Relaxed structures from a DFT study of these cases:
- tricarbonyl(trimethylenemethane)ruthenium adsorbed on a full inhibitor layer of (dimethylamino)trimethylsilane (bound by SiMe3(NMe2) → SiC5H14N* + ½ H2; 2.0 per nm²) on bare Co(0001)
- the reaction Ru(tmm)(CO)3 → Ru(tmm)(CO)2* + CO* (Ru(tmm)(CO)3 = tricarbonyl(trimethylenemethane)ruthenium) at a full inhibitor layer of (dimethylamino)trimethylsilane (bound by SiMe3(NMe2) → SiC5H14N* + ½ H2; 2.0 per nm²) on bare Co(0001)
- the reaction Ru(tmm)(CO)3 → C7H5O3Ru* + H* (by C-H scission; Ru(tmm)(CO)3 = tricarbonyl(trimethylenemethane)ruthenium) at a full inhibitor layer of (dimethylamino)trimethylsilane (bound by SiMe3(NMe2) → SiC5H14N* + ½ H2; 2.0 per nm²) on bare Co(0001)
- tricarbonyl(trimethylenemethane)ruthenium adsorbed on a full inhibitor layer of (dimethylamino)trimethylsilane (bound by SiMe3(NMe2) → SiC5H14N* + ½ H2; 2.0 per nm²), less one molecule per cell, on bare Co(0001)
- the reaction Ru(tmm)(CO)3 → Ru(tmm)(CO)2* + CO* (Ru(tmm)(CO)3 = tricarbonyl(trimethylenemethane)ruthenium) at a full inhibitor layer of (dimethylamino)trimethylsilane (bound by SiMe3(NMe2) → SiC5H14N* + ½ H2; 2.0 per nm²), less one molecule per cell, on bare Co(0001)
- the reaction Ru(tmm)(CO)3 → C7H5O3Ru* + H* (by C-H scission; Ru(tmm)(CO)3 = tricarbonyl(trimethylenemethane)ruthenium) at a full inhibitor layer of (dimethylamino)trimethylsilane (bound by SiMe3(NMe2) → SiC5H14N* + ½ H2; 2.0 per nm²), less one molecule per cell, on bare Co(0001)

They can include metastable forms and reference structures, such as a clean host or a free molecule. Learned potentials proposed many of the starting structures, and made any amorphous part.

A slab (C22Co112H48N3O3RuSi3, net moment 199.7 μB), relaxed in r2SCAN+rVV10 with the first 56 atoms held:
192
Lattice="13.0347 0 0 -6.5174 11.2884 0 0 0 27.5" pbc="T T F"
Co 3.724 0.537 6
Co 10.242 0.537 6
Co -0.466 1.344 6
Co 6.052 1.344 6
Co 1.862 2.15 6
Co 8.38 2.15 6
Co 4.19 2.957 6
Co 10.707 2.957 6
Co 0 3.763 6
Co 6.517 3.763 6
Co 2.328 4.569 6
Co 8.845 4.569 6
Co -1.862 5.375 6
Co 4.655 5.375 6
Co 0.465 6.182 6
Co 6.983 6.182 6
Co -3.724 6.988 6
Co 2.793 6.988 6
Co -1.397 7.794 6
Co 5.121 7.794 6
Co 0.931 8.601 6
Co 7.448 8.601 6
Co -3.259 9.407 6
Co 3.259 9.407 6
Co -0.931 10.213 6
Co 5.586 10.213 6
Co -5.121 11.02 6
Co 1.397 11.02 6
Co 5.121 0.269 8.001
Co 11.638 0.269 8.001
Co 0.931 1.075 8.001
Co 7.448 1.075 8.001
Co 3.259 1.881 8.001
Co 9.776 1.881 8.001
Co -0.931 2.688 8.001
Co 5.586 2.688 8.001
Co 1.397 3.494 8.001
Co 7.914 3.494 8.001
Co 3.724 4.3 8.001
Co 10.242 4.3 8.001
Co -0.465 5.107 8.001
Co 6.052 5.107 8.001
Co 1.862 5.913 8.001
Co 8.38 5.913 8.001
Co -2.328 6.719 8.001
Co 4.19 6.719 8.001
Co 0 7.526 8.001
Co 6.517 7.526 8.001
Co -4.19 8.332 8.001
Co 2.328 8.332 8.001
Co -1.862 9.138 8.001
Co 4.655 9.138 8.001
Co 0.466 9.945 8.001
Co 6.983 9.945 8.001
Co -3.724 10.751 8.001
Co 2.793 10.751 8.001
Co 10.236 0.566 10.014
Co -0.46 1.347 10.012
Co 1.866 2.144 10.038
Co 10.711 2.98 10.036
Co 2.341 4.572 10.022
Co 2.805 7.01 10.044
Co -1.386 7.811 10.023
Co 0.961 8.622 10.032
Co -5.113 11.003 10.036
Co 1.408 11.044 10.024
Co 3.738 0.532 10.099
Co 6.026 1.329 10.089
Co 8.364 2.178 10.067
Co 4.18 2.953 10.057
Co 0.003 3.789 10.071
Co 6.526 3.769 10.07
Co 8.857 4.562 10.065
Co -1.833 5.376 10.079
Co 4.67 5.391 10.062
Co 0.454 6.172 10.066
Co 6.983 6.171 10.1
Co -3.703 6.984 10.065
Co 5.149 7.83 10.116
Co 7.467 8.562 10.08
Co -3.269 9.405 10.064
Co 3.295 9.416 10.11
Co -0.939 10.25 10.071
Co 5.579 10.188 10.069
Co 11.626 0.265 11.908
Co 0.895 1.053 11.92
Co -0.926 2.65 11.937
Co 5.588 2.702 11.945
Co 1.402 3.478 11.935
Co 1.877 5.908 11.903
Co 0.053 7.577 11.915
Co -1.825 9.128 11.933
Co 6.956 9.921 11.945
Co 0.466 9.981 11.933
Co 2.784 10.825 11.917
Co 7.432 1.095 11.999
Co 3.214 1.867 12.013
Co 9.785 1.924 11.98
Co 3.693 4.288 11.952
Co 10.286 4.31 12
Co 8.417 5.891 12.003
Co -2.238 6.715 11.981
Co 4.201 6.762 11.968
Co -4.143 8.352 12.016
Co 2.341 8.358 12.029
Co -3.74 10.748 12.014
Co 5.979 5.077 12.103
Co 6.562 7.48 12.132
Co 7.912 3.549 12.173
Co -0.393 5.089 12.203
Co 5.123 0.249 12.279
Co 4.654 9.156 12.346
C 8.499 2.276 13.401
C 8.184 7.018 13.553
C -1.739 5.485 13.745
C 3.429 0.574 13.754
H 2.415 10.716 13.762
H 4.937 2.609 13.942
C 5.318 5.356 13.879
H 2.316 8.441 13.923
C 3.444 8.408 13.852
H 2.878 1.473 14.09
H -2.409 4.681 14.074
H -2.186 6.439 14.077
H -0.007 7.391 14.076
O -4.25 7.962 14.072
H -3.702 10.992 14.069
H -0.635 1.973 14.178
Ru 7.267 5.396 14.234
H 10.405 0.364 14.255
N -0.392 5.314 14.291
H 3.768 7.481 14.32
N 4.767 0.54 14.363
H 2.173 3.6 14.549
O 4.266 5.327 14.461
N 4.045 9.555 14.5
C 3.265 10.787 14.479
O 8.549 1.983 14.567
C 5.198 1.893 14.739
H -1.978 8.647 14.665
H 1.297 6.452 14.833
C 0.213 6.566 14.771
H 6.27 1.905 14.884
C -0.974 2.442 15.113
H 10.972 2.524 15.081
H 7.082 9.04 15.064
H 0.748 10.022 15.302
H 2.757 10.977 15.422
Si -0.079 4.017 15.499
H 6.733 10.709 15.483
H 4.679 2.256 15.634
C 1.754 3.725 15.554
H 9.369 4.05 15.643
C -2.222 9.106 15.625
C 8.952 5.048 15.707
H -0.187 6.857 15.749
H -3.305 9.097 15.727
H -3.397 5.884 15.758
C 6.649 9.674 15.835
Si -1.505 10.792 15.811
H -0.715 1.748 15.921
H 7.179 3.147 16.003
H 2.306 4.538 16.03
H 7.366 0.298 16.121
H 1.954 2.811 16.122
C 6.767 4.144 16.051
Si 4.837 9.381 16.105
C 0.319 10.634 16.1
C 7.128 6.511 16.175
H 7.805 7.353 16.197
H 5.729 4.254 16.345
C 7.669 5.21 16.289
H 4.216 6.908 16.29
H -1.806 8.481 16.422
H 6.118 6.68 16.502
H 7.238 9.578 16.751
H 10.945 0.447 16.925
C 4.145 7.822 16.878
H 3.133 0.612 16.998
H 3.079 8.025 17.038
H 0.491 10.12 17.051
C -0.668 4.617 17.174
H -1.709 4.949 17.152
C 4.153 0.319 17.264
C 4.275 10.721 17.292
H 4.67 1.2 17.649
H -0.056 5.427 17.573
H 3.224 10.622 17.575
H -0.609 3.787 17.884
H 4.588 7.64 17.86
H -2.441 10.884 18.081
H 4.869 10.608 18.205

A slab (C22Co112H48N3O3RuSi3, net moment 199.8 μB), relaxed in r2SCAN+rVV10 with the first 56 atoms held:
192
Lattice="13.0347 0 0 -6.5174 11.2884 0 0 0 27.5" pbc="T T F"
Co 3.724 0.537 6
Co 10.242 0.537 6
Co -0.466 1.344 6
Co 6.052 1.344 6
Co 1.862 2.15 6
Co 8.38 2.15 6
Co 4.19 2.957 6
Co 10.707 2.957 6
Co 0 3.763 6
Co 6.517 3.763 6
Co 2.328 4.569 6
Co 8.845 4.569 6
Co -1.862 5.375 6
Co 4.655 5.375 6
Co 0.465 6.182 6
Co 6.983 6.182 6
Co -3.724 6.988 6
Co 2.793 6.988 6
Co -1.397 7.794 6
Co 5.121 7.794 6
Co 0.931 8.601 6
Co 7.448 8.601 6
Co -3.259 9.407 6
Co 3.259 9.407 6
Co -0.931 10.213 6
Co 5.586 10.213 6
Co -5.121 11.02 6
Co 1.397 11.02 6
Co 5.121 0.269 8.001
Co 11.638 0.269 8.001
Co 0.931 1.075 8.001
Co 7.448 1.075 8.001
Co 3.259 1.881 8.001
Co 9.776 1.881 8.001
Co -0.931 2.688 8.001
Co 5.586 2.688 8.001
Co 1.397 3.494 8.001
Co 7.914 3.494 8.001
Co 3.724 4.3 8.001
Co 10.242 4.3 8.001
Co -0.465 5.107 8.001
Co 6.052 5.107 8.001
Co 1.862 5.913 8.001
Co 8.38 5.913 8.001
Co -2.328 6.719 8.001
Co 4.19 6.719 8.001
Co 0 7.526 8.001
Co 6.517 7.526 8.001
Co -4.19 8.332 8.001
Co 2.328 8.332 8.001
Co -1.862 9.138 8.001
Co 4.655 9.138 8.001
Co 0.466 9.945 8.001
Co 6.983 9.945 8.001
Co -3.724 10.751 8.001
Co 2.793 10.751 8.001
Co 10.242 0.542 10.021
Co 10.726 2.974 10.029
Co 8.836 4.571 10.049
Co -1.854 5.376 10.023
Co 0.459 6.18 10.035
Co -3.736 7.001 10.047
Co -1.386 7.812 10.009
Co 0.962 8.609 10.04
Co -5.113 11.027 10.046
Co 1.413 11.04 10.029
Co 3.737 0.542 10.099
Co 6.037 1.329 10.087
Co -0.466 1.354 10.053
Co 1.865 2.179 10.115
Co 8.38 2.177 10.06
Co 4.193 2.942 10.054
Co 0.029 3.764 10.094
Co 6.529 3.773 10.083
Co 2.316 4.546 10.08
Co 4.683 5.364 10.07
Co 6.97 6.162 10.096
Co 2.799 6.992 10.051
Co 5.131 7.817 10.077
Co 7.456 8.59 10.059
Co -3.271 9.415 10.065
Co 3.272 9.402 10.093
Co -0.934 10.248 10.066
Co 5.581 10.202 10.06
Co 11.65 0.248 11.943
Co 5.618 2.706 11.947
Co 10.21 4.307 11.921
Co 1.859 5.908 11.922
Co -2.296 6.716 11.9
Co 4.211 6.688 11.937
Co 0.02 7.535 11.916
Co -1.827 9.114 11.918
Co 0.494 9.957 11.919
Co 2.815 10.788 11.94
Co 0.912 1.06 11.96
Co 7.459 1.079 11.984
Co 3.265 1.885 12.043
Co 9.833 1.883 11.972
Co -0.934 2.69 12.014
Co 3.712 4.272 11.953
Co -0.497 5.122 11.982
Co 8.424 5.927 12.018
Co 6.524 7.521 11.995
Co -4.173 8.378 12.025
Co 6.957 9.944 11.952
Co -3.719 10.76 12.01
Co 2.34 8.331 12.065
Co 4.623 9.088 12.137
Co 5.156 0.235 12.232
Co 7.919 3.515 12.166
Co 6.021 5.084 12.227
Co 1.386 3.495 12.308
C 8.565 2.294 13.385
C 3.634 0.512 13.723
C -0.289 3.961 13.712
C 8.489 6.901 13.652
H 2.321 8.012 13.778
C 3.42 8.367 13.894
H 3.142 11.11 13.894
H -0.958 3.143 14.05
H -0.842 4.902 13.956
H 1.275 5.981 13.966
H -3.608 11.001 13.994
H 3.195 1.464 14.089
C 5.598 5.319 14.085
O -4.051 7.905 14.138
H 5.311 2.355 14.223
H 3.949 7.468 14.225
H -1.636 8.206 14.196
Ru 7.578 5.252 14.26
N 4.937 0.275 14.36
N 0.998 3.932 14.418
H 1.642 10.294 14.434
O 8.74 1.944 14.518
H 1.092 0.719 14.612
H 0.036 8.562 14.666
C 2.683 10.505 14.719
C 1.428 5.286 14.81
O 4.633 5.347 14.784
C 5.513 1.518 14.903
N 3.436 9.32 14.941
H 6.408 9.928 14.925
H 6.587 1.408 14.996
H 6.389 8.173 15.01
C -1.003 8.585 15.006
H -0.547 1.13 15.08
H 2.479 5.289 15.08
C 0.495 1.163 15.412
H 9.77 3.867 15.388
C 9.363 4.856 15.555
H -2.972 5.686 15.574
H 0.816 5.683 15.633
C 6.249 9.082 15.598
Si -1.512 10.26 15.626
H 2.688 11.158 15.586
H 3.456 3.163 15.84
H -1.106 7.884 15.844
H -3.942 9.723 15.761
H 5.085 1.773 15.878
Si 0.996 2.887 15.874
H 7.551 2.935 15.93
C 7.186 3.941 16.055
H 0.578 0.516 16.29
C 8.127 4.985 16.262
C 7.551 6.281 16.252
H 8.194 7.15 16.263
Si 4.535 9.16 16.301
H 6.18 4.074 16.44
H 7.021 9.102 16.37
C -3.194 10.157 16.424
H 0.715 10.979 16.53
C 2.699 3.043 16.616
H -1.282 3.557 16.646
H 6.549 6.407 16.642
H 4.131 6.728 16.644
H -3.545 11.14 16.748
H 11.042 0.305 16.903
C -0.273 10.761 16.935
C -0.281 3.527 17.083
H 2.958 2.174 17.225
H 2.756 3.925 17.259
C 4.087 7.624 17.265
H -3.128 9.517 17.309
C 4.327 10.648 17.412
H 5.921 0.336 17.52
H -0.049 4.522 17.466
H -0.167 9.916 17.622
H 3.074 7.716 17.665
H 3.326 10.7 17.848
H -0.326 2.851 17.942
H 4.767 7.479 18.11
H 5.038 10.566 18.239

A slab (C22Co112H48N3O3RuSi3, net moment 199.5 μB), relaxed in r2SCAN+rVV10 with the first 56 atoms held:
192
Lattice="13.0347 0 0 -6.5174 11.2884 0 0 0 27.5" pbc="T T F"
Co 3.724 0.537 6
Co 10.242 0.537 6
Co -0.466 1.344 6
Co 6.052 1.344 6
Co 1.862 2.15 6
Co 8.38 2.15 6
Co 4.19 2.957 6
Co 10.707 2.957 6
Co 0 3.763 6
Co 6.517 3.763 6
Co 2.328 4.569 6
Co 8.845 4.569 6
Co -1.862 5.375 6
Co 4.655 5.375 6
Co 0.465 6.182 6
Co 6.983 6.182 6
Co -3.724 6.988 6
Co 2.793 6.988 6
Co -1.397 7.794 6
Co 5.121 7.794 6
Co 0.931 8.601 6
Co 7.448 8.601 6
Co -3.259 9.407 6
Co 3.259 9.407 6
Co -0.931 10.213 6
Co 5.586 10.213 6
Co -5.121 11.02 6
Co 1.397 11.02 6
Co 5.121 0.269 8.001
Co 11.638 0.269 8.001
Co 0.931 1.075 8.001
Co 7.448 1.075 8.001
Co 3.259 1.881 8.001
Co 9.776 1.881 8.001
Co -0.931 2.688 8.001
Co 5.586 2.688 8.001
Co 1.397 3.494 8.001
Co 7.914 3.494 8.001
Co 3.724 4.3 8.001
Co 10.242 4.3 8.001
Co -0.465 5.107 8.001
Co 6.052 5.107 8.001
Co 1.862 5.913 8.001
Co 8.38 5.913 8.001
Co -2.328 6.719 8.001
Co 4.19 6.719 8.001
Co 0 7.526 8.001
Co 6.517 7.526 8.001
Co -4.19 8.332 8.001
Co 2.328 8.332 8.001
Co -1.862 9.138 8.001
Co 4.655 9.138 8.001
Co 0.466 9.945 8.001
Co 6.983 9.945 8.001
Co -3.724 10.751 8.001
Co 2.793 10.751 8.001
Co 3.73 0.554 10.05
Co 10.236 0.568 10.026
Co -0.466 1.345 10.014
Co 1.856 2.157 10.022
Co 2.347 4.566 10.038
Co -3.717 6.982 10.043
Co 0.959 8.618 10.032
Co 7.457 8.597 10.023
Co -5.12 11.01 10.028
Co 6.044 1.34 10.058
Co 8.367 2.16 10.11
Co 4.19 2.977 10.062
Co 10.699 2.966 10.058
Co -0.011 3.801 10.07
Co 6.524 3.765 10.095
Co 8.853 4.578 10.071
Co -1.836 5.394 10.064
Co 4.673 5.386 10.101
Co 0.455 6.178 10.078
Co 6.978 6.168 10.065
Co 2.793 6.991 10.059
Co -1.395 7.814 10.063
Co 5.103 7.814 10.087
Co -3.228 9.407 10.059
Co 3.286 9.417 10.093
Co -0.933 10.206 10.079
Co 5.572 10.186 10.077
Co 1.38 11.061 10.055
Co 11.647 0.244 11.914
Co 0.928 1.054 11.927
Co -0.887 2.651 11.931
Co 1.379 3.491 11.93
Co 1.862 5.893 11.944
Co 6.501 7.547 11.935
Co 0.022 7.578 11.928
Co -4.184 8.345 11.923
Co -3.756 10.739 11.934
Co 2.769 10.803 11.912
Co 5.118 0.232 11.992
Co 3.198 1.866 11.974
Co 9.838 1.896 12.017
Co 5.515 2.651 12.024
Co 10.319 4.321 11.97
Co 8.389 5.98 11.997
Co 4.197 6.721 12.046
Co -2.305 6.761 11.991
Co 2.348 8.353 12
Co 6.984 9.926 11.961
Co 0.502 9.97 11.955
Co 7.977 3.555 12.083
Co 3.694 4.299 12.086
Co 6.077 5.091 12.116
Co 7.418 1.155 12.162
Co -0.425 5.128 12.206
Co -1.881 9.184 12.151
Co 4.656 9.145 12.31
H 3.212 5.605 12.996
C 4.105 2.898 13.43
C 7.565 4.874 13.531
H 3.435 1.95 13.64
C 8.363 2.082 13.572
C -1.906 5.439 13.726
H 4.842 0.144 13.803
C 3.608 8.232 13.853
C -1.988 10.35 13.89
O 9.506 1.958 14.049
H -2.418 6.381 14.012
H -0.461 7.503 14.015
H 2.701 10.678 13.953
H -2.533 4.621 14.122
O 8.178 5.782 14.104
H 2.52 8.304 14.061
H 0.581 9.553 14.071
H -3.055 10.407 14.158
Ru 6.764 3.151 14.312
N -0.543 5.401 14.273
H 3.966 7.287 14.27
H -5.415 9.748 14.317
H 0.307 2.141 14.391
N 4.322 9.375 14.393
H 11.588 2.33 14.616
H 4.832 5.28 14.556
C -0.07 6.728 14.695
H 1.019 6.756 14.688
C 3.458 10.505 14.737
H 10.561 0.126 14.84
C 4.663 3.144 14.761
H -6.291 11.215 14.764
H 6.346 6.927 14.939
N -1.272 9.801 15.019
C 0.148 10.012 14.99
H 0.427 11.075 14.968
C -0.471 2.483 15.082
H 2.224 4.497 15.069
C 7.058 10.234 15.126
C 5.117 4.426 15.153
H -3.909 8.184 15.231
H 4.994 1.06 15.32
C 5.202 2.09 15.561
Si -0.168 4.233 15.591
Si 5.613 9.201 15.636
H -0.44 6.989 15.693
H 2.903 10.322 15.665
H 0.629 9.532 15.844
C 7.748 3.342 15.877
C 6.02 7.416 15.857
H -0.429 1.854 15.979
C 1.634 4.472 15.99
H -5.297 10.38 15.968
H -2.865 7.08 16.11
H 5.315 4.607 16.202
C -3.357 8.054 16.166
H 5.16 6.879 16.261
H 2.989 0.228 16.424
Si -2.133 9.422 16.494
H 5.376 2.288 16.613
H 1.999 3.629 16.584
H 1.836 5.387 16.553
H 6.839 7.311 16.573
O 8.377 3.457 16.837
H -2.329 4.552 16.779
C -1.272 4.653 17.039
H -4.088 7.997 16.977
C -3.018 10.926 17.189
C 4.957 9.839 17.272
H 4.757 10.912 17.273
H -1.111 5.66 17.429
H -0.277 8.048 17.523
H 4.044 9.324 17.581
H 4.211 0.301 17.686
C -0.909 8.891 17.808
H -1.076 3.953 17.857
H -3.763 10.624 17.932
H 5.714 9.643 18.038
H -0.257 9.716 18.105
H -1.472 8.588 18.696

A slab (C17Co112H34N2O3RuSi2, net moment 200 μB), relaxed in r2SCAN+rVV10 with the first 56 atoms held:
171
Lattice="13.0347 0 0 -6.5174 11.2884 0 0 0 25" pbc="T T F"
Co 3.724 0.537 6
Co 10.242 0.537 6
Co -0.466 1.344 6
Co 6.052 1.344 6
Co 1.862 2.15 6
Co 8.38 2.15 6
Co 4.19 2.957 6
Co 10.707 2.957 6
Co 0 3.763 6
Co 6.517 3.763 6
Co 2.328 4.569 6
Co 8.845 4.569 6
Co -1.862 5.375 6
Co 4.655 5.375 6
Co 0.465 6.182 6
Co 6.983 6.182 6
Co -3.724 6.988 6
Co 2.793 6.988 6
Co -1.397 7.794 6
Co 5.121 7.794 6
Co 0.931 8.601 6
Co 7.448 8.601 6
Co -3.259 9.407 6
Co 3.259 9.407 6
Co -0.931 10.213 6
Co 5.586 10.213 6
Co -5.121 11.02 6
Co 1.397 11.02 6
Co 5.121 0.269 8.001
Co 11.638 0.269 8.001
Co 0.931 1.075 8.001
Co 7.448 1.075 8.001
Co 3.259 1.881 8.001
Co 9.776 1.881 8.001
Co -0.931 2.688 8.001
Co 5.586 2.688 8.001
Co 1.397 3.494 8.001
Co 7.914 3.494 8.001
Co 3.724 4.3 8.001
Co 10.242 4.3 8.001
Co -0.465 5.107 8.001
Co 6.052 5.107 8.001
Co 1.862 5.913 8.001
Co 8.38 5.913 8.001
Co -2.328 6.719 8.001
Co 4.19 6.719 8.001
Co 0 7.526 8.001
Co 6.517 7.526 8.001
Co -4.19 8.332 8.001
Co 2.328 8.332 8.001
Co -1.862 9.138 8.001
Co 4.655 9.138 8.001
Co 0.466 9.945 8.001
Co 6.983 9.945 8.001
Co -3.724 10.751 8.001
Co 2.793 10.751 8.001
Co 10.243 0.572 10.037
Co 8.382 2.162 10.047
Co 4.184 2.961 10.037
Co 0.023 3.753 10.038
Co 6.536 3.766 10.039
Co 2.318 4.564 10.045
Co 4.657 5.396 10.048
Co 0.491 6.21 10.033
Co 7.004 6.181 10.04
Co -3.723 6.996 10.046
Co 7.451 8.605 10.031
Co -3.249 9.424 10.047
Co 1.415 11.02 10.02
Co 3.746 0.54 10.088
Co -0.453 1.344 10.051
Co 6.03 1.329 10.08
Co 1.863 2.148 10.09
Co 10.717 2.987 10.085
Co 8.862 4.572 10.126
Co -1.882 5.368 10.053
Co 2.794 6.984 10.083
Co -1.38 7.792 10.057
Co 5.115 7.81 10.091
Co 0.947 8.607 10.061
Co 3.291 9.408 10.095
Co -0.932 10.245 10.089
Co 5.569 10.191 10.079
Co -5.114 11.035 10.061
Co 11.61 0.265 11.926
Co 7.436 1.053 11.922
Co 5.604 2.732 11.936
Co 3.723 4.317 11.94
Co 6.059 5.121 11.942
Co -0.47 5.158 11.885
Co 6.553 7.519 11.937
Co -4.187 8.384 11.927
Co 2.784 10.799 11.935
Co 0.912 1.036 12.028
Co 3.281 1.91 11.999
Co 9.79 1.932 12.001
Co -0.91 2.699 12.026
Co 7.918 3.459 12.019
Co 8.388 5.942 12.023
Co -2.362 6.706 11.968
Co 4.173 6.725 12.028
Co 0.014 7.564 12.028
Co 2.357 8.347 12.002
Co -1.849 9.122 11.955
Co 6.985 9.933 11.953
Co 0.479 9.954 11.952
Co -3.707 10.766 12.01
Co 1.413 3.484 12.079
Co 1.854 5.855 12.051
Co 5.143 0.276 12.256
Co 10.32 4.308 12.328
Co 4.69 9.124 12.269
C 0.351 2.464 13.538
C 0.544 5.96 13.475
C 3.584 0.677 13.736
C 9.146 3.226 13.799
C 9.579 5.648 13.838
C 3.576 8.066 13.768
H 8.041 3.451 13.881
H 8.473 5.837 13.903
O 0.689 1.428 14.14
H 3.127 1.636 14.051
H 5.279 2.6 14.125
H 3.873 7.055 14.101
H 2.524 8.208 14.09
H 2.991 10.609 14.102
H -3.633 11.181 14.08
Ru -0.257 4.205 14.197
O 0.282 6.96 14.163
H -1.688 8.452 14.205
N 4.92 0.518 14.324
H 9.352 2.256 14.269
C 9.932 4.328 14.348
H -2.906 6.468 14.307
H 6.376 6.55 14.261
N 4.456 9.092 14.341
H -5.409 9.6 14.491
H -3.272 8.999 14.81
H 0.837 9.928 14.791
C 3.742 10.279 14.835
C 5.447 1.79 14.851
H 6.52 1.705 15.025
H 4.449 11.099 14.98
C -2.212 8.917 15.051
C -2.066 4.134 15.343
C 6.149 6.79 15.307
C 7.121 9.72 15.458
H -6.195 10.771 15.545
H 5.364 6.104 15.638
Si 5.674 8.568 15.567
Si -1.405 10.506 15.555
C 0.86 4.263 15.694
H 4.936 2.083 15.776
H 3.212 10.068 15.769
C 0.416 10.219 15.758
H 10.923 3.171 15.851
H 7.047 6.58 15.896
H -2.103 8.223 15.892
H -1.983 4.956 16.054
H 0.959 11.094 16.122
H -5.194 9.492 16.25
O 1.643 4.287 16.546
H 0.592 9.394 16.454
H 3.295 0.209 16.922
C -2.218 11.115 17.127
H 3.914 8.164 17.282
C 4.876 8.684 17.256
H 4.863 0.616 17.626
H 4.722 9.71 17.592
H -2.32 10.287 17.833
H 5.527 8.194 17.986

A slab (C17Co112H34N2O3RuSi2, net moment 200.2 μB), relaxed in r2SCAN+rVV10 with the first 56 atoms held:
171
Lattice="13.0347 0 0 -6.5174 11.2884 0 0 0 25" pbc="T T F"
Co 3.724 0.537 6
Co 10.242 0.537 6
Co -0.466 1.344 6
Co 6.052 1.344 6
Co 1.862 2.15 6
Co 8.38 2.15 6
Co 4.19 2.957 6
Co 10.707 2.957 6
Co 0 3.763 6
Co 6.517 3.763 6
Co 2.328 4.569 6
Co 8.845 4.569 6
Co -1.862 5.375 6
Co 4.655 5.375 6
Co 0.465 6.182 6
Co 6.983 6.182 6
Co -3.724 6.988 6
Co 2.793 6.988 6
Co -1.397 7.794 6
Co 5.121 7.794 6
Co 0.931 8.601 6
Co 7.448 8.601 6
Co -3.259 9.407 6
Co 3.259 9.407 6
Co -0.931 10.213 6
Co 5.586 10.213 6
Co -5.121 11.02 6
Co 1.397 11.02 6
Co 5.121 0.269 8.001
Co 11.638 0.269 8.001
Co 0.931 1.075 8.001
Co 7.448 1.075 8.001
Co 3.259 1.881 8.001
Co 9.776 1.881 8.001
Co -0.931 2.688 8.001
Co 5.586 2.688 8.001
Co 1.397 3.494 8.001
Co 7.914 3.494 8.001
Co 3.724 4.3 8.001
Co 10.242 4.3 8.001
Co -0.465 5.107 8.001
Co 6.052 5.107 8.001
Co 1.862 5.913 8.001
Co 8.38 5.913 8.001
Co -2.328 6.719 8.001
Co 4.19 6.719 8.001
Co 0 7.526 8.001
Co 6.517 7.526 8.001
Co -4.19 8.332 8.001
Co 2.328 8.332 8.001
Co -1.862 9.138 8.001
Co 4.655 9.138 8.001
Co 0.466 9.945 8.001
Co 6.983 9.945 8.001
Co -3.724 10.751 8.001
Co 2.793 10.751 8.001
Co -0.456 1.343 10.026
Co 0.016 3.774 10.043
Co 2.343 4.577 10.048
Co 0.471 6.189 10.05
Co 6.989 6.187 10.041
Co -3.714 6.996 10.043
Co -1.382 7.808 10.036
Co 7.454 8.605 10.045
Co -5.108 11.022 10.043
Co 1.405 11.021 10.031
Co 3.744 0.547 10.108
Co 10.24 0.562 10.05
Co 6.031 1.329 10.093
Co 1.881 2.156 10.054
Co 8.38 2.159 10.08
Co 4.194 2.964 10.066
Co 10.709 2.967 10.081
Co 6.539 3.763 10.069
Co 8.851 4.571 10.077
Co -1.863 5.374 10.055
Co 4.666 5.398 10.064
Co 2.8 6.994 10.08
Co 5.12 7.814 10.104
Co 0.952 8.607 10.06
Co -3.251 9.426 10.059
Co 3.286 9.403 10.108
Co -0.935 10.246 10.094
Co 5.572 10.193 10.085
Co 11.646 0.274 11.945
Co 0.911 1.081 11.939
Co -0.868 2.692 11.938
Co 2.775 10.793 11.938
Co 7.432 1.063 11.955
Co 3.245 1.901 12.03
Co 9.793 1.888 12.041
Co 5.61 2.723 11.971
Co 1.413 3.505 11.967
Co 3.738 4.321 11.97
Co 10.256 4.323 12.034
Co -0.458 5.115 11.973
Co 6.058 5.119 11.972
Co 1.847 5.884 11.964
Co 8.383 5.939 11.959
Co -2.322 6.717 11.956
Co 4.192 6.746 12.04
Co 0.009 7.523 11.966
Co 6.556 7.524 11.965
Co -4.179 8.344 11.951
Co 2.323 8.32 12.042
Co -1.85 9.108 11.962
Co 0.47 9.94 11.962
Co 6.991 9.948 11.96
Co -3.734 10.756 12.016
Co 7.953 3.492 12.062
Co 5.126 0.249 12.262
Co 4.667 9.159 12.26
C 3.49 0.624 13.735
C 9.695 3.229 13.742
H 10.517 4.041 13.73
C 3.594 8.099 13.779
H 10.175 2.216 13.857
H -3.737 11.123 14.047
H 3.049 1.579 14.087
H 2.523 8.182 14.073
H 2.752 10.576 14.053
H 5.233 2.482 14.163
H 3.955 7.129 14.161
N 4.817 0.41 14.327
H 6.835 7.043 14.35
H -1.969 8.28 14.283
N 4.371 9.22 14.321
H -5.496 10.001 14.418
H 8.931 5.641 14.711
C 8.772 3.484 14.842
H -3.515 8.942 14.833
H 0.663 9.748 14.826
C 3.538 10.337 14.788
C 5.38 1.655 14.873
H 4.156 11.227 14.924
H 6.448 1.535 15.028
C -2.464 8.821 15.1
H 6.546 11.233 15.201
C 8.632 4.81 15.346
C 6.4 7.231 15.339
C 6.956 10.228 15.319
H 8.737 1.428 15.532
Si 5.663 8.916 15.536
H 5.7 6.42 15.557
Si -1.58 10.386 15.562
H 3.031 10.091 15.727
H 4.89 1.945 15.812
C 8.53 2.456 15.813
C 0.226 10.023 15.791
H 7.816 5.007 16.027
H -2.415 8.169 15.98
O -0.625 5.897 16.068
H 7.218 7.168 16.063
C -1.401 5.056 16.155
H -5.399 10.239 16.177
H 0.782 10.869 16.198
Ru 10.284 3.7 16.348
H 7.713 2.593 16.511
H 0.354 9.174 16.469
C 11.484 2.283 16.803
H 3.195 0.235 16.932
O 12.175 1.429 17.145
C -2.357 11.05 17.133
C 4.889 9.006 17.237
H 4 8.373 17.31
H 4.614 10.021 17.528
H 4.79 0.492 17.644
H -2.535 10.227 17.829
H 5.61 8.639 17.973
C 9.737 4.133 18.093
O 9.414 4.398 19.162
